Relaxed structures from a DFT study of BF2 adsorbed on Mo(321) precovered with 23.4 B per nm²

They can include metastable forms and reference structures, such as a clean host or a free molecule. Learned potentials proposed many of the starting structures, and made any amorphous part.

A slab (B27F2Mo66), relaxed in rev-vdW-DF2 with the first 30 atoms held:
95
Lattice="9.9571 0 0 -1.9914 11.1768 0 0 0 25" pbc="T T F"
Mo 0 0 6
Mo 7.966 1.863 6
Mo 5.974 3.726 6
Mo 3.983 5.588 6
Mo 1.991 7.451 6
Mo 0 9.314 6
Mo 2.987 0.532 6.841
Mo 0.996 2.395 6.841
Mo 8.961 4.258 6.841
Mo 6.97 6.121 6.841
Mo 4.978 7.983 6.841
Mo 2.987 9.846 6.841
Mo 5.974 1.065 7.683
Mo 3.983 2.927 7.683
Mo 1.991 4.79 7.683
Mo 0 6.653 7.683
Mo 7.966 8.516 7.683
Mo 5.974 10.379 7.683
Mo 8.961 1.597 8.525
Mo 6.97 3.46 8.525
Mo 4.978 5.322 8.525
Mo 2.987 7.185 8.525
Mo 0.996 9.048 8.525
Mo -0.996 10.911 8.525
Mo 3.983 0.266 9.366
Mo 1.991 2.129 9.366
Mo 0 3.992 9.366
Mo 7.966 5.854 9.366
Mo 5.974 7.717 9.366
Mo 3.983 9.58 9.366
Mo 6.976 0.796 10.231
Mo 5.004 2.632 10.184
Mo 2.972 4.485 10.151
Mo 0.993 6.374 10.19
Mo -0.961 8.244 10.217
Mo 6.977 10.134 10.211
Mo 6.01 5.028 11
Mo 3.982 6.927 10.96
Mo -0.002 1.319 11.086
Mo 7.958 3.186 11.099
Mo 2.043 8.793 11.076
Mo 0.032 10.628 11.077
Mo 7.014 7.479 11.828
Mo 2.994 1.799 11.872
Mo 8.958 5.568 11.944
Mo 5.036 9.342 11.929
Mo 0.976 3.665 12.045
Mo 3.034 11.155 11.958
Mo 4.011 4.198 12.588
Mo 2.052 6.024 12.574
Mo 7.994 0.465 12.828
Mo 5.946 2.374 12.819
Mo 0.164 7.867 12.764
Mo 8.082 9.785 12.764
Mo 4.921 6.737 13.322
Mo 6.689 4.974 13.615
Mo 0.945 10.402 13.615
Mo 0.844 1.189 13.704
Mo 8.639 3.028 13.701
Mo 2.964 8.467 13.669
B 0.852 3.368 14.311
Mo 7.889 7.425 14.296
Mo 3.615 1.894 14.398
Mo -0.257 5.353 14.463
Mo 5.782 9.128 14.555
Mo 3.664 11.106 14.565
Mo 2.712 4.506 14.718
B 1.577 6.818 14.742
B 7.327 10.857 14.74
B 7.163 1.579 14.811
B -0.473 8.961 14.787
B 4.999 3.704 14.854
B 8.866 1.278 15.079
B 6.748 3.248 15.123
B 3.255 6.564 15.059
B 1.182 8.563 15.146
B -0.904 10.602 15.143
B 5.58 2.1 15.237
B 0.033 7.374 15.196
B 7.913 9.387 15.226
B 7.744 0.06 15.251
B 4.684 5.598 15.348
B 1.734 2.396 15.433
B 6.088 6.629 15.387
B 2.169 0.665 15.538
B 0.009 2.479 15.548
B 7.982 4.268 15.467
B 4.539 7.502 15.569
B 3.699 0.025 15.687
B 7.618 5.8 15.651
B 3.91 9.095 15.706
B 2.33 9.664 15.714
B 0.289 2.515 17.229
F 0.486 3.672 17.87
F 0.23 1.413 17.976

A slab (B27F2Mo66), relaxed in rev-vdW-DF2 with the first 30 atoms held:
95
Lattice="9.9571 0 0 -1.9914 11.1768 0 0 0 25" pbc="T T F"
Mo 0 0 6
Mo 7.966 1.863 6
Mo 5.974 3.726 6
Mo 3.983 5.588 6
Mo 1.991 7.451 6
Mo 0 9.314 6
Mo 2.987 0.532 6.841
Mo 0.996 2.395 6.841
Mo 8.961 4.258 6.841
Mo 6.97 6.121 6.841
Mo 4.978 7.983 6.841
Mo 2.987 9.846 6.841
Mo 5.974 1.065 7.683
Mo 3.983 2.927 7.683
Mo 1.991 4.79 7.683
Mo 0 6.653 7.683
Mo 7.966 8.516 7.683
Mo 5.974 10.379 7.683
Mo 8.961 1.597 8.525
Mo 6.97 3.46 8.525
Mo 4.978 5.322 8.525
Mo 2.987 7.185 8.525
Mo 0.996 9.048 8.525
Mo -0.996 10.911 8.525
Mo 3.983 0.266 9.366
Mo 1.991 2.129 9.366
Mo 0 3.992 9.366
Mo 7.966 5.854 9.366
Mo 5.974 7.717 9.366
Mo 3.983 9.58 9.366
Mo 6.971 0.793 10.231
Mo 5.002 2.628 10.181
Mo 2.974 4.488 10.153
Mo 0.993 6.377 10.197
Mo -0.96 8.24 10.224
Mo 6.975 10.126 10.209
Mo 6.021 5.028 10.999
Mo 3.978 6.932 10.954
Mo -0.006 1.319 11.066
Mo 7.956 3.187 11.101
Mo 2.04 8.793 11.084
Mo 0.033 10.623 11.073
Mo 7.023 7.475 11.827
Mo 2.996 1.807 11.862
Mo 5.03 9.342 11.943
Mo 0.972 3.669 12.037
Mo -0.99 5.56 11.953
Mo 3.023 11.142 11.953
Mo 4.018 4.2 12.59
Mo 2.066 6.026 12.582
Mo 7.998 0.455 12.823
Mo 5.945 2.373 12.816
Mo 0.194 7.867 12.791
Mo 8.072 9.797 12.768
Mo 4.946 6.734 13.292
Mo 0.872 1.156 13.586
Mo 6.711 4.949 13.613
Mo 0.915 10.41 13.61
Mo 8.659 2.985 13.714
Mo 3 8.45 13.832
B 0.851 3.312 14.313
Mo 7.888 7.419 14.304
Mo 3.591 1.892 14.395
Mo -0.252 5.319 14.475
Mo 3.657 11.098 14.508
Mo 5.788 9.123 14.556
Mo 2.69 4.469 14.724
B 7.152 1.564 14.817
B 1.563 6.796 14.751
B -0.484 8.953 14.806
B 7.33 10.886 14.755
B 4.997 3.696 14.864
B 3.256 6.511 15.032
B 6.742 3.227 15.124
B 1.163 8.553 15.116
B -0.914 10.609 15.145
B 5.562 2.085 15.226
B 0.016 7.357 15.207
B 7.901 9.393 15.222
B 7.739 0.051 15.273
B 8.848 1.291 15.255
B 4.695 5.55 15.311
B 6.09 6.596 15.372
B 2.156 0.661 15.532
B 0.035 2.431 15.526
B 1.692 2.367 15.499
B 7.984 4.242 15.471
B 4.544 7.47 15.476
B 7.621 5.781 15.642
B 3.718 0.039 15.669
B 2.314 9.673 15.699
B 3.905 9.063 15.852
B 3.29 9.087 17.475
F 2.706 8.027 18.037
F 3.629 10.096 18.28

A slab (B27F2Mo66), relaxed in rev-vdW-DF2 with the first 30 atoms held:
95
Lattice="9.9571 0 0 -1.9914 11.1768 0 0 0 25" pbc="T T F"
Mo 0 0 6
Mo 7.966 1.863 6
Mo 5.974 3.726 6
Mo 3.983 5.588 6
Mo 1.991 7.451 6
Mo 0 9.314 6
Mo 2.987 0.532 6.841
Mo 0.996 2.395 6.841
Mo 8.961 4.258 6.841
Mo 6.97 6.121 6.841
Mo 4.978 7.983 6.841
Mo 2.987 9.846 6.841
Mo 5.974 1.065 7.683
Mo 3.983 2.927 7.683
Mo 1.991 4.79 7.683
Mo 0 6.653 7.683
Mo 7.966 8.516 7.683
Mo 5.974 10.379 7.683
Mo 8.961 1.597 8.525
Mo 6.97 3.46 8.525
Mo 4.978 5.322 8.525
Mo 2.987 7.185 8.525
Mo 0.996 9.048 8.525
Mo -0.996 10.911 8.525
Mo 3.983 0.266 9.366
Mo 1.991 2.129 9.366
Mo 0 3.992 9.366
Mo 7.966 5.854 9.366
Mo 5.974 7.717 9.366
Mo 3.983 9.58 9.366
Mo 6.971 0.793 10.231
Mo 5.002 2.629 10.182
Mo 2.974 4.489 10.153
Mo 0.992 6.376 10.197
Mo -0.96 8.24 10.224
Mo 6.975 10.126 10.209
Mo 6.021 5.027 10.999
Mo 3.978 6.932 10.953
Mo -0.006 1.319 11.066
Mo 7.956 3.187 11.102
Mo 2.039 8.793 11.084
Mo 0.033 10.623 11.073
Mo 7.023 7.475 11.827
Mo 2.996 1.807 11.862
Mo 5.031 9.343 11.942
Mo 0.972 3.67 12.038
Mo -0.99 5.56 11.954
Mo 3.023 11.143 11.953
Mo 4.017 4.2 12.591
Mo 2.067 6.026 12.584
Mo 7.997 0.455 12.823
Mo 5.944 2.374 12.816
Mo 0.194 7.867 12.791
Mo 8.073 9.797 12.768
Mo 4.946 6.736 13.289
Mo 0.871 1.156 13.587
Mo 6.706 4.95 13.617
Mo 0.914 10.41 13.61
Mo 8.658 2.985 13.715
Mo 2.998 8.452 13.828
B 0.848 3.312 14.315
Mo 7.887 7.42 14.304
Mo 3.59 1.892 14.394
Mo -0.253 5.319 14.476
Mo 3.656 11.098 14.51
Mo 5.788 9.123 14.554
Mo 2.687 4.468 14.725
B 1.561 6.796 14.75
B 7.151 1.564 14.817
B -0.484 8.954 14.805
B 7.33 10.886 14.755
B 4.997 3.695 14.863
B 3.256 6.511 15.022
B 6.742 3.226 15.124
B 1.162 8.555 15.117
B -0.914 10.609 15.145
B 5.561 2.085 15.226
B 0.015 7.358 15.206
B 7.901 9.394 15.222
B 7.738 0.051 15.272
B 8.847 1.291 15.256
B 4.695 5.549 15.305
B 6.089 6.597 15.371
B 2.156 0.661 15.532
B 0.034 2.43 15.527
B 1.691 2.367 15.499
B 7.983 4.242 15.472
B 4.543 7.47 15.474
B 7.62 5.781 15.642
B 3.718 0.04 15.668
B 2.315 9.672 15.703
B 3.904 9.062 15.848
B 3.282 9.067 17.47
F 2.703 7.996 18.018
F 3.62 10.065 18.289

A slab (B27F2Mo66), relaxed in rev-vdW-DF2 with the first 30 atoms held:
95
Lattice="9.9571 0 0 -1.9914 11.1768 0 0 0 25" pbc="T T F"
Mo 0 0 6
Mo 7.966 1.863 6
Mo 5.974 3.726 6
Mo 3.983 5.588 6
Mo 1.991 7.451 6
Mo 0 9.314 6
Mo 2.987 0.532 6.841
Mo 0.996 2.395 6.841
Mo 8.961 4.258 6.841
Mo 6.97 6.121 6.841
Mo 4.978 7.983 6.841
Mo 2.987 9.846 6.841
Mo 5.974 1.065 7.683
Mo 3.983 2.927 7.683
Mo 1.991 4.79 7.683
Mo 0 6.653 7.683
Mo 7.966 8.516 7.683
Mo 5.974 10.379 7.683
Mo 8.961 1.597 8.525
Mo 6.97 3.46 8.525
Mo 4.978 5.322 8.525
Mo 2.987 7.185 8.525
Mo 0.996 9.048 8.525
Mo -0.996 10.911 8.525
Mo 3.983 0.266 9.366
Mo 1.991 2.129 9.366
Mo 0 3.992 9.366
Mo 7.966 5.854 9.366
Mo 5.974 7.717 9.366
Mo 3.983 9.58 9.366
Mo 6.975 0.796 10.231
Mo 5.004 2.632 10.184
Mo 2.972 4.486 10.151
Mo 0.993 6.374 10.191
Mo -0.961 8.244 10.217
Mo 6.977 10.134 10.211
Mo 6.01 5.027 11
Mo 3.981 6.927 10.961
Mo -0.002 1.319 11.086
Mo 7.958 3.186 11.098
Mo 2.043 8.793 11.076
Mo 0.032 10.627 11.077
Mo 7.014 7.479 11.828
Mo 2.994 1.799 11.872
Mo 8.957 5.568 11.944
Mo 5.037 9.342 11.928
Mo 0.976 3.665 12.045
Mo 3.034 11.155 11.958
Mo 4.011 4.198 12.588
Mo 2.052 6.024 12.574
Mo 7.993 0.465 12.828
Mo 5.946 2.375 12.819
Mo 0.164 7.867 12.765
Mo 8.082 9.786 12.763
Mo 4.922 6.737 13.322
Mo 6.69 4.974 13.614
Mo 0.944 10.402 13.614
Mo 0.843 1.189 13.704
Mo 8.639 3.028 13.7
Mo 2.965 8.466 13.671
B 0.852 3.368 14.309
Mo 7.888 7.425 14.296
Mo 3.615 1.893 14.398
Mo -0.257 5.353 14.463
Mo 5.781 9.128 14.555
Mo 3.663 11.107 14.565
Mo 2.711 4.506 14.72
B 1.576 6.818 14.742
B 7.327 10.857 14.742
B 7.163 1.58 14.811
B -0.473 8.961 14.787
B 5 3.705 14.855
B 8.866 1.278 15.08
B 6.749 3.248 15.124
B 3.255 6.562 15.06
B 1.182 8.563 15.146
B -0.904 10.603 15.145
B 5.579 2.101 15.237
B 0.033 7.374 15.197
B 7.912 9.387 15.226
B 7.744 0.06 15.251
B 4.685 5.596 15.348
B 1.734 2.398 15.434
B 6.088 6.628 15.386
B 2.169 0.665 15.538
B 0.008 2.479 15.547
B 7.982 4.268 15.467
B 4.538 7.503 15.567
B 3.698 0.024 15.687
B 7.618 5.8 15.651
B 3.911 9.098 15.707
B 2.33 9.664 15.713
B 0.283 2.518 17.229
F 0.47 3.678 17.866
F 0.229 1.417 17.978

A slab (B27F2Mo66), relaxed in rev-vdW-DF2 with the first 30 atoms held:
95
Lattice="9.9571 0 0 -1.9914 11.1768 0 0 0 25" pbc="T T F"
Mo 0 0 6
Mo 7.966 1.863 6
Mo 5.974 3.726 6
Mo 3.983 5.588 6
Mo 1.991 7.451 6
Mo 0 9.314 6
Mo 2.987 0.532 6.841
Mo 0.996 2.395 6.841
Mo 8.961 4.258 6.841
Mo 6.97 6.121 6.841
Mo 4.978 7.983 6.841
Mo 2.987 9.846 6.841
Mo 5.974 1.065 7.683
Mo 3.983 2.927 7.683
Mo 1.991 4.79 7.683
Mo 0 6.653 7.683
Mo 7.966 8.516 7.683
Mo 5.974 10.379 7.683
Mo 8.961 1.597 8.525
Mo 6.97 3.46 8.525
Mo 4.978 5.322 8.525
Mo 2.987 7.185 8.525
Mo 0.996 9.048 8.525
Mo -0.996 10.911 8.525
Mo 3.983 0.266 9.366
Mo 1.991 2.129 9.366
Mo 0 3.992 9.366
Mo 7.966 5.854 9.366
Mo 5.974 7.717 9.366
Mo 3.983 9.58 9.366
Mo 6.979 0.786 10.221
Mo 4.997 2.631 10.173
Mo 2.974 4.497 10.151
Mo 0.997 6.383 10.205
Mo -0.975 8.241 10.226
Mo 6.977 10.125 10.21
Mo 6.001 5.043 11.001
Mo 4.003 6.923 11.014
Mo -0.001 1.328 11.065
Mo 7.962 3.196 11.074
Mo 2.033 8.788 11.071
Mo 0.029 10.619 11.075
Mo 3.001 1.8 11.858
Mo -0.993 5.576 11.937
Mo 7.002 7.478 11.859
Mo 5.024 9.306 11.94
Mo 3.027 11.137 11.935
Mo 0.986 3.686 12.026
Mo 4.015 4.204 12.586
Mo 2.06 6.035 12.601
Mo 8.004 0.457 12.803
Mo 5.974 2.34 12.755
Mo 0.166 7.875 12.796
Mo 8.07 9.797 12.766
Mo 6.785 4.94 13.535
Mo 4.91 6.634 13.485
Mo 0.858 1.183 13.596
Mo 0.923 10.438 13.616
Mo 8.683 3.021 13.681
Mo 2.959 8.483 13.701
B 0.919 3.365 14.302
Mo 7.858 7.439 14.335
Mo 3.567 1.94 14.405
Mo -0.243 5.352 14.484
Mo 5.783 9.175 14.525
Mo 3.652 11.143 14.522
B 5.062 3.603 14.577
B 1.532 6.871 14.74
B 7.172 1.599 14.781
Mo 2.767 4.583 14.772
B -0.497 8.992 14.797
B 7.333 10.918 14.753
B 6.733 3.268 15.058
B 3.189 6.689 15.075
B 1.15 8.602 15.144
B 7.748 0.097 15.242
B 8.866 1.337 15.22
B 5.581 2.095 15.161
B -0.002 7.401 15.212
B 7.893 9.425 15.22
B -0.923 10.643 15.161
B 1.693 2.408 15.514
B 0.035 2.514 15.498
B 7.976 4.266 15.458
B 6.059 6.688 15.456
B 2.134 0.702 15.552
B 4.465 7.682 15.601
B 3.687 0.09 15.659
B 7.589 5.798 15.652
B 3.907 9.251 15.69
B 2.296 9.729 15.682
B 4.507 5.979 15.869
B 4.328 4.883 17.17
F 5.341 4.232 17.731
F 3.131 4.726 17.763
